Relaxed structures from a DFT study of CHCO adsorbed on Rh(111) precovered with 6.0 O per nm²

They can include metastable forms and reference structures, such as a clean host or a free molecule. Learned potentials proposed many of the starting structures, and made any amorphous part.

A slab (C2HO7Rh64), relaxed in rev-vdW-DF2 with the first 32 atoms held:
74
Lattice="10.7803 0 0 -5.3901 9.336 0 0 0 22.5" pbc="T T F"
Rh 0 1.556 6
Rh 2.695 1.556 6
Rh 5.39 1.556 6
Rh 8.085 1.556 6
Rh -1.347 3.89 6
Rh 1.347 3.89 6
Rh 4.043 3.89 6
Rh 6.738 3.89 6
Rh -2.695 6.224 6
Rh 0 6.224 6
Rh 2.695 6.224 6
Rh 5.39 6.224 6
Rh -4.043 8.558 6
Rh -1.348 8.558 6
Rh 1.348 8.558 6
Rh 4.043 8.558 6
Rh 1.347 0.778 8.2
Rh 4.043 0.778 8.2
Rh 6.738 0.778 8.2
Rh 9.433 0.778 8.2
Rh 0 3.112 8.2
Rh 2.695 3.112 8.2
Rh 5.39 3.112 8.2
Rh 8.085 3.112 8.2
Rh -1.347 5.446 8.2
Rh 1.347 5.446 8.2
Rh 4.043 5.446 8.2
Rh 6.738 5.446 8.2
Rh -2.695 7.78 8.2
Rh 0 7.78 8.2
Rh 2.695 7.78 8.2
Rh 5.39 7.78 8.2
Rh 1.348 2.336 10.34
Rh 6.734 2.331 10.348
Rh -0.007 4.672 10.339
Rh 5.384 4.66 10.348
Rh -1.354 7.003 10.338
Rh 4.035 7 10.337
Rh -2.699 9.334 10.34
Rh 5.393 0.001 10.36
Rh 8.082 0.004 10.365
Rh 10.77 0.001 10.387
Rh -1.344 2.338 10.409
Rh 4.052 2.324 10.416
Rh 2.695 4.668 10.4
Rh 8.073 4.651 10.404
Rh 1.343 6.993 10.374
Rh 6.72 6.987 10.421
Rh 8.075 1.54 12.57
Rh 2.672 1.553 12.573
Rh 3.952 3.843 12.606
Rh 1.357 3.912 12.607
Rh 2.608 6.199 12.591
Rh -2.691 6.282 12.578
Rh -0.015 6.271 12.581
Rh -4.023 8.546 12.576
Rh 1.327 8.535 12.597
Rh -1.349 8.575 12.577
Rh 3.999 8.6 12.575
Rh -0.045 1.526 12.709
Rh 5.319 1.512 12.747
Rh -1.352 3.923 12.676
Rh 6.726 3.894 12.674
Rh 5.42 6.258 12.68
O 5.25 4.632 13.824
O 3.902 7.069 13.784
O 1.417 0.711 13.862
O 6.814 2.276 13.859
O 0.068 3.16 13.865
O -1.365 5.583 13.862
C 4.76 0.167 14.206
C 0.585 8.774 14.499
H 4.117 0.505 15.033
O 1.153 8.36 15.467

A slab (C2HO7Rh64), relaxed in rev-vdW-DF2 with the first 32 atoms held:
74
Lattice="10.7803 0 0 -5.3901 9.336 0 0 0 22.5" pbc="T T F"
Rh 0 1.556 6
Rh 2.695 1.556 6
Rh 5.39 1.556 6
Rh 8.085 1.556 6
Rh -1.347 3.89 6
Rh 1.347 3.89 6
Rh 4.043 3.89 6
Rh 6.738 3.89 6
Rh -2.695 6.224 6
Rh 0 6.224 6
Rh 2.695 6.224 6
Rh 5.39 6.224 6
Rh -4.043 8.558 6
Rh -1.348 8.558 6
Rh 1.348 8.558 6
Rh 4.043 8.558 6
Rh 1.347 0.778 8.2
Rh 4.043 0.778 8.2
Rh 6.738 0.778 8.2
Rh 9.433 0.778 8.2
Rh 0 3.112 8.2
Rh 2.695 3.112 8.2
Rh 5.39 3.112 8.2
Rh 8.085 3.112 8.2
Rh -1.347 5.446 8.2
Rh 1.347 5.446 8.2
Rh 4.043 5.446 8.2
Rh 6.738 5.446 8.2
Rh -2.695 7.78 8.2
Rh 0 7.78 8.2
Rh 2.695 7.78 8.2
Rh 5.39 7.78 8.2
Rh 5.387 0.003 10.332
Rh 4.036 2.342 10.342
Rh 9.425 2.33 10.335
Rh 2.688 4.67 10.343
Rh 8.077 4.666 10.348
Rh 1.341 6.995 10.339
Rh 6.729 7.003 10.341
Rh 2.698 0 10.411
Rh 1.341 2.325 10.383
Rh 6.736 2.336 10.397
Rh -0.019 4.655 10.421
Rh 5.386 4.677 10.411
Rh -1.37 6.998 10.403
Rh 4.044 7 10.358
Rh 2.694 9.328 10.385
Rh 5.388 9.328 10.376
Rh -0.018 1.502 12.575
Rh 8.014 1.496 12.591
Rh 5.396 1.579 12.602
Rh 6.656 3.838 12.6
Rh 4.02 3.918 12.584
Rh 1.349 3.951 12.578
Rh 0.022 6.209 12.586
Rh 2.702 6.251 12.594
Rh 3.994 8.524 12.609
Rh -4.064 8.585 12.568
Rh 1.338 8.557 12.566
Rh 2.631 1.561 12.704
Rh -1.302 3.899 12.686
Rh -2.691 6.22 12.667
Rh 5.351 6.193 12.724
Rh -1.338 8.559 12.667
O 9.398 2.187 13.802
O 7.978 4.583 13.821
O -4.031 7.138 13.849
O 4.103 0.836 13.859
O 2.666 3.231 13.861
O 0.075 7.717 13.857
C 3.331 7.407 14.178
C 4.273 6.404 14.556
H 2.655 7.808 14.949
O 4.605 5.762 15.505

A slab (C2HO7Rh64), relaxed in rev-vdW-DF2 with the first 32 atoms held:
74
Lattice="10.7803 0 0 -5.3901 9.336 0 0 0 22.5" pbc="T T F"
Rh 0 1.556 6
Rh 2.695 1.556 6
Rh 5.39 1.556 6
Rh 8.085 1.556 6
Rh -1.347 3.89 6
Rh 1.347 3.89 6
Rh 4.043 3.89 6
Rh 6.738 3.89 6
Rh -2.695 6.224 6
Rh 0 6.224 6
Rh 2.695 6.224 6
Rh 5.39 6.224 6
Rh -4.043 8.558 6
Rh -1.348 8.558 6
Rh 1.348 8.558 6
Rh 4.043 8.558 6
Rh 1.347 0.778 8.2
Rh 4.043 0.778 8.2
Rh 6.738 0.778 8.2
Rh 9.433 0.778 8.2
Rh 0 3.112 8.2
Rh 2.695 3.112 8.2
Rh 5.39 3.112 8.2
Rh 8.085 3.112 8.2
Rh -1.347 5.446 8.2
Rh 1.347 5.446 8.2
Rh 4.043 5.446 8.2
Rh 6.738 5.446 8.2
Rh -2.695 7.78 8.2
Rh 0 7.78 8.2
Rh 2.695 7.78 8.2
Rh 5.39 7.78 8.2
Rh -1.341 2.332 10.345
Rh 5.389 4.672 10.324
Rh 2.698 -0.001 10.352
Rh 8.102 0.01 10.378
Rh 1.352 2.348 10.371
Rh 4.048 2.324 10.393
Rh 6.745 2.336 10.386
Rh -0.012 4.665 10.357
Rh 2.705 4.676 10.366
Rh 8.07 4.677 10.392
Rh -1.343 6.993 10.372
Rh 1.342 7.003 10.361
Rh 4.03 6.999 10.352
Rh 6.722 7.007 10.405
Rh -5.38 9.334 10.401
Rh -0.002 9.327 10.37
Rh 4.038 8.539 12.541
Rh 5.365 1.53 12.575
Rh 2.666 1.634 12.585
Rh 8.083 1.55 12.593
Rh 4.04 3.84 12.59
Rh -1.402 3.923 12.587
Rh 1.364 3.946 12.571
Rh 6.721 3.907 12.557
Rh -2.659 6.234 12.559
Rh 0.016 6.198 12.589
Rh 1.358 8.611 12.59
Rh -0.025 1.592 12.665
Rh 2.662 6.245 12.732
Rh 5.375 6.224 12.707
Rh -4.012 8.589 12.691
Rh -1.287 8.566 12.743
O 5.384 4.539 13.848
O 1.385 0.882 13.883
O 9.327 2.42 13.86
O 1.264 5.406 13.905
O 4.024 7.136 13.892
O -2.663 7.671 13.893
C 4.931 0.417 14.214
C 0.783 9.082 14.508
H 4.291 0.752 15.044
O 1.437 8.776 15.462

A slab (C2HO7Rh64), relaxed in rev-vdW-DF2 with the first 32 atoms held:
74
Lattice="10.7803 0 0 -5.3901 9.336 0 0 0 22.5" pbc="T T F"
Rh 0 1.556 6
Rh 2.695 1.556 6
Rh 5.39 1.556 6
Rh 8.085 1.556 6
Rh -1.347 3.89 6
Rh 1.347 3.89 6
Rh 4.043 3.89 6
Rh 6.738 3.89 6
Rh -2.695 6.224 6
Rh 0 6.224 6
Rh 2.695 6.224 6
Rh 5.39 6.224 6
Rh -4.043 8.558 6
Rh -1.348 8.558 6
Rh 1.348 8.558 6
Rh 4.043 8.558 6
Rh 1.347 0.778 8.2
Rh 4.043 0.778 8.2
Rh 6.738 0.778 8.2
Rh 9.433 0.778 8.2
Rh 0 3.112 8.2
Rh 2.695 3.112 8.2
Rh 5.39 3.112 8.2
Rh 8.085 3.112 8.2
Rh -1.347 5.446 8.2
Rh 1.347 5.446 8.2
Rh 4.043 5.446 8.2
Rh 6.738 5.446 8.2
Rh -2.695 7.78 8.2
Rh 0 7.78 8.2
Rh 2.695 7.78 8.2
Rh 5.39 7.78 8.2
Rh -0.002 0.002 10.348
Rh 5.387 0.011 10.336
Rh 5.391 4.672 10.329
Rh 8.079 4.672 10.331
Rh -2.697 9.333 10.345
Rh 8.084 0.009 10.374
Rh 1.35 2.325 10.39
Rh 4.049 2.324 10.378
Rh 6.736 2.346 10.392
Rh 9.433 2.329 10.361
Rh -0.008 4.662 10.352
Rh 2.698 4.667 10.352
Rh -4.042 7.007 10.424
Rh -1.335 7.013 10.424
Rh 1.349 7.02 10.352
Rh 4.037 7.01 10.414
Rh 8.097 1.545 12.616
Rh -0.001 1.62 12.58
Rh 2.693 1.622 12.588
Rh 5.394 1.553 12.561
Rh -1.365 3.846 12.579
Rh 4.049 3.839 12.582
Rh 1.342 3.87 12.605
Rh -2.66 6.201 12.592
Rh 0.027 6.178 12.576
Rh 2.66 6.18 12.566
Rh 5.362 6.182 12.589
Rh 6.728 3.834 12.744
Rh -4.055 8.495 12.676
Rh -1.352 8.481 12.684
Rh 1.373 8.534 12.684
Rh 4.017 8.472 12.7
O -0.021 0.102 13.814
O 2.684 0.106 13.811
O 5.38 0.064 13.835
O -2.597 4.687 13.86
O 5.273 4.687 13.869
O 1.343 5.41 13.872
C 2.687 8.719 14.213
C 8.099 0.812 14.514
H 2.645 8.005 15.051
O 8.111 1.481 15.504
